Relaxed structures: Im-3m Mo(111) on P-3m1 Nd2O2S(0001)

3 cells of Mo(111) on 4 of Nd2O2S(0001), with [11-2] along [11-20]; the film is strained by +2.6% and +2.6% in the plane and −1.7% along its normal. The learned potential PET-MAD placed the film on the substrate, for up to three pairs of terminations. DFT then relaxed up to 6 Å on each side of the interface, with the rest of the substrate held and the rest of the film rigid, and the same atoms of each slab alone.

The interface (Mo39Nd24O24S12), relaxed in r2SCAN+rVV10:
99
Lattice="7.9152 0 0 -3.9576 6.8547 0 0 0 44.8" pbc="T T F"
O -0.005 2.282 6.854
O 3.953 2.282 6.854
O -1.983 5.71 6.854
O 1.974 5.71 6.854
Nd 1.973 1.139 7.452
Nd 5.931 1.139 7.452
Nd -0.006 4.567 7.452
Nd 3.952 4.567 7.452
S 3.954 0.002 9.445
S 7.911 0.002 9.445
S 1.975 3.429 9.445
S 5.933 3.429 9.445
Nd -0.007 2.282 11.424
Nd 3.951 2.282 11.424
Nd -1.986 5.709 11.424
Nd 1.972 5.709 11.424
O 1.979 1.143 12.097
O 5.936 1.143 12.097
O 0 4.57 12.097
O 3.958 4.57 12.097
O 0 2.285 13.854
O 3.958 2.285 13.854
O -1.979 5.712 13.854
O 1.979 5.712 13.854
Nd 1.979 1.143 14.47
Nd 5.936 1.143 14.47
Nd 0 4.57 14.47
Nd 3.958 4.57 14.47
S 0 0 16.38
S 3.958 0 16.38
S -1.979 3.427 16.38
S 1.979 3.427 16.38
Nd 0 2.285 18.289
Nd 3.958 2.285 18.289
Nd -1.979 5.712 18.289
Nd 1.979 5.712 18.289
O 1.979 1.143 18.905
O 5.936 1.143 18.905
O 0 4.57 18.905
O 3.958 4.57 18.905
O 0 2.285 20.662
O 3.958 2.285 20.662
O -1.979 5.712 20.662
O 1.979 5.712 20.662
Nd 1.978 1.144 21.273
Nd 5.931 1.149 21.281
Nd -0.003 4.564 21.282
Nd 3.963 4.571 21.281
S 0.008 0.049 23.166
S -1.977 3.423 23.243
S 2.01 3.392 23.18
S -0.045 6.852 23.174
Nd 1.98 5.712 24.976
Nd -2.243 5.719 25.131
Nd 4.095 2.05 25.188
Nd 0.134 2.53 25.175
O 6.248 1.062 25.607
O 3.762 4.359 25.584
O -0.092 4.884 25.602
O 1.973 1.134 25.843
Mo 6.868 1.052 27.527
Mo 3.533 3.908 27.527
Mo -0.4 5.403 27.527
Mo 1.978 1.116 28.005
Mo -1.944 3.389 28.352
Mo 1.94 5.697 28.434
Mo 4.487 1.14 29.05
Mo -3.212 5.806 29.022
Mo 0.701 3.28 29.055
Mo 3.288 3.381 30.044
Mo -0.643 1.115 30.062
Mo -0.667 5.707 30.064
Mo 1.976 1.115 30.902
Mo -1.961 3.397 30.921
Mo 1.963 5.701 30.973
Mo 4.612 1.125 31.764
Mo 0.661 3.393 31.76
Mo 4.618 5.676 31.75
Mo 7.248 1.104 32.639
Mo 3.291 3.389 32.639
Mo -0.667 5.674 32.639
Mo 1.973 1.104 33.592
Mo 5.93 3.389 33.592
Mo 1.973 5.673 33.592
Mo 4.612 1.103 34.473
Mo 0.654 3.388 34.473
Mo 4.612 5.673 34.473
Mo 7.25 1.101 35.347
Mo 3.292 3.386 35.347
Mo -0.665 5.671 35.347
Mo 1.972 1.102 36.321
Mo 5.93 3.387 36.321
Mo 1.972 5.672 36.321
Mo 4.611 1.102 37.007
Mo 0.653 3.387 37.007
Mo 4.611 5.672 37.007
Mo 7.249 1.099 37.732
Mo 3.292 3.383 37.732
Mo -0.666 5.668 37.732

The strained slab of Im-3m Mo(111) alone (Mo39), relaxed in r2SCAN+rVV10:
39
Lattice="7.9152 0 0 -3.9576 6.8547 0 0 0 24" pbc="T T F"
Mo -0.66 1.152 6.955
Mo 3.297 3.436 6.955
Mo -0.661 5.722 6.956
Mo 1.972 1.146 7.671
Mo 5.93 3.431 7.67
Mo 1.972 5.715 7.67
Mo 4.605 1.136 8.364
Mo 0.645 3.422 8.364
Mo 4.605 5.705 8.363
Mo -0.656 1.163 9.355
Mo 3.302 3.448 9.355
Mo -0.656 5.733 9.356
Mo 1.979 1.157 10.226
Mo -1.979 3.442 10.227
Mo 1.98 5.727 10.226
Mo 4.619 1.158 11.113
Mo 0.661 3.443 11.113
Mo -3.297 5.728 11.113
Mo 7.249 1.146 12.011
Mo 3.291 3.431 12.011
Mo -0.667 5.716 12.011
Mo 1.973 1.145 12.964
Mo 5.931 3.43 12.964
Mo 1.973 5.715 12.964
Mo 4.613 1.145 13.845
Mo 0.655 3.43 13.845
Mo 4.612 5.715 13.845
Mo 7.25 1.143 14.72
Mo 3.293 3.428 14.72
Mo -0.665 5.713 14.72
Mo 1.972 1.143 15.693
Mo 5.93 3.428 15.693
Mo 1.972 5.713 15.693
Mo 4.611 1.144 16.38
Mo 0.654 3.429 16.38
Mo 4.611 5.714 16.38
Mo 7.25 1.14 17.104
Mo 3.292 3.425 17.104
Mo -0.665 5.71 17.104
